Relaxed crystal structures

Ni9GaB8 (Cmcm), relaxed in r2SCAN:
{"group": "Cmcm", "cell": {"a": 7.078, "b": 8.061, "c": 10.685}, "sites": [["Ni", "4a", 0, 0, 0], ["Ni", "8f", 0, 0.2907, 0.0813], ["Ni", "8g", 0.2203, 0.8304, 0.25], ["Ni", "16h", 0.1911, 0.4296, 0.6144], ["Ga", "4c", 0, 0.0903, 0.25], ["B", "4c", 0, 0.435, 0.25], ["B", "4c", 0, 0.6491, 0.25], ["B", "8f", 0, 0.2208, 0.6186], ["B", "16h", 0.2124, 0.1701, 0.5512]]}

Co9GaB8C (Cmcm), no spin, relaxed in r2SCAN:
{"group": "Cmcm", "cell": {"a": 7.072, "b": 8.144, "c": 10.661}, "sites": [["Co", "4a", 0, 0, 0], ["Co", "8f", 0, 0.2934, 0.0753], ["Co", "8g", 0.2326, 0.8253, 0.25], ["Co", "16h", 0.1863, 0.4287, 0.6122], ["Ga", "4c", 0, 0.0893, 0.25], ["B", "4c", 0, 0.4318, 0.25], ["B", "4c", 0, 0.6521, 0.25], ["B", "8f", 0, 0.2037, 0.6294], ["B", "16h", 0.207, 0.1719, 0.5522], ["C", "4b", 0, 0.5, 0]]}

Co9GaB8 (Cmcm), no spin, relaxed in r2SCAN:
{"group": "Cmcm", "cell": {"a": 6.977, "b": 7.973, "c": 10.603}, "sites": [["Co", "4a", 0, 0, 0], ["Co", "8f", 0, 0.2953, 0.0794], ["Co", "8g", 0.2232, 0.8254, 0.25], ["Co", "16h", 0.1861, 0.4304, 0.611], ["Ga", "4c", 0, 0.0889, 0.25], ["B", "4c", 0, 0.4276, 0.25], ["B", "4c", 0, 0.6487, 0.25], ["B", "8f", 0, 0.2184, 0.6206], ["B", "16h", 0.213, 0.1669, 0.5523]]}

Ni36Ga4B32S (Pm), no spin, relaxed in r2SCAN:
{"group": "Pm", "cell": {"a": 10.798, "b": 7.147, "c": 8.114, "beta": 89.99}, "sites": [["Ni", "1a", 0, 0, 0], ["Ni", "1a", 0.494, 0, -0.0042], ["Ni", "1b", -0.0218, 0.5, 0.5062], ["Ni", "1b", 0.5055, 0.5, 0.5033], ["Ni", "1a", 0.0713, 0, 0.2882], ["Ni", "1a", 0.5778, 0, 0.7089], ["Ni", "1a", 0.4287, 0, 0.2861], ["Ni", "1a", 0.9105, 0, 0.718], ["Ni", "1b", 0.0767, 0.5, 0.7935], ["Ni", "1b", 0.5783, 0.5, 0.2091], ["Ni", "1b", 0.416, 0.5, 0.7942], ["Ni", "1b", 0.9127, 0.5, 0.2096], ["Ni", "2c", 0.2475, 0.2223, 0.8252], ["Ni", "2c", 0.7439, 0.2181, 0.1674], ["Ni", "2c", 0.2439, 0.3039, 0.3424], ["Ni", "2c", 0.7452, 0.28, 0.6711], ["Ni", "2c", 0.6117, 0.1898, 0.43], ["Ni", "2c", 0.1003, 0.2034, 0.5817], ["Ni", "2c", 0.8784, 0.1865, 0.4276], ["Ni", "2c", 0.389, 0.1976, 0.5742], ["Ni", "2c", 0.6087, 0.3106, 0.9314], ["Ni", "2c", 0.1144, 0.3072, 0.0724], ["Ni", "2c", 0.8797, 0.3101, 0.9334], ["Ni", "2c", 0.3784, 0.308, 0.0728], ["Ga", "1a", 0.2508, 0, 0.0694], ["Ga", "1a", 0.7392, 0, 0.9138], ["Ga", "1b", 0.2493, 0.5, 0.5992], ["Ga", "1b", 0.7429, 0.5, 0.4113], ["S", "1a", 0.2575, 0, 0.419], ["B", "1a", 0.7394, 0, 0.5631], ["B", "1b", 0.2462, 0.5, 0.9368], ["B", "1b", 0.7452, 0.5, 0.0668], ["B", "1a", 0.247, 0, 0.6548], ["B", "1a", 0.7431, 0, 0.3476], ["B", "1b", 0.2461, 0.5, 0.1515], ["B", "1b", 0.7438, 0.5, 0.8543], ["B", "1a", 0.6161, 0, 0.2146], ["B", "1a", 0.1145, 0, 0.783], ["B", "1a", 0.8721, 0, 0.2076], ["B", "1a", 0.3818, 0, 0.7747], ["B", "1b", 0.6144, 0.5, 0.725], ["B", "1b", 0.1098, 0.5, 0.277], ["B", "1b", 0.8736, 0.5, 0.7278], ["B", "1b", 0.382, 0.5, 0.2781], ["B", "2c", 0.5475, 0.2129, 0.1691], ["B", "2c", 0.0475, 0.2142, 0.8382], ["B", "2c", 0.9425, 0.213, 0.1671], ["B", "2c", 0.4458, 0.2131, 0.8314], ["B", "2c", 0.5501, 0.2881, 0.6732], ["B", "2c", 0.0406, 0.2957, 0.3235], ["B", "2c", 0.941, 0.2915, 0.6842], ["B", "2c", 0.4497, 0.2931, 0.3269], ["B", "1a", -0.0057, 0, 0.506]]}

Ni9GaB8 (Cmcm), relaxed in revTPSS:
{"group": "Cmcm", "cell": {"a": 7.062, "b": 8.025, "c": 10.651}, "sites": [["Ni", "4a", 0, 0, 0], ["Ni", "8f", 0, 0.2902, 0.0806], ["Ni", "8g", 0.2224, 0.8286, 0.25], ["Ni", "16h", 0.1906, 0.4306, 0.6144], ["Ga", "4c", 0, 0.0868, 0.25], ["B", "4c", 0, 0.4335, 0.25], ["B", "4c", 0, 0.6485, 0.25], ["B", "8f", 0, 0.2197, 0.6193], ["B", "16h", 0.2127, 0.1699, 0.5514]]}
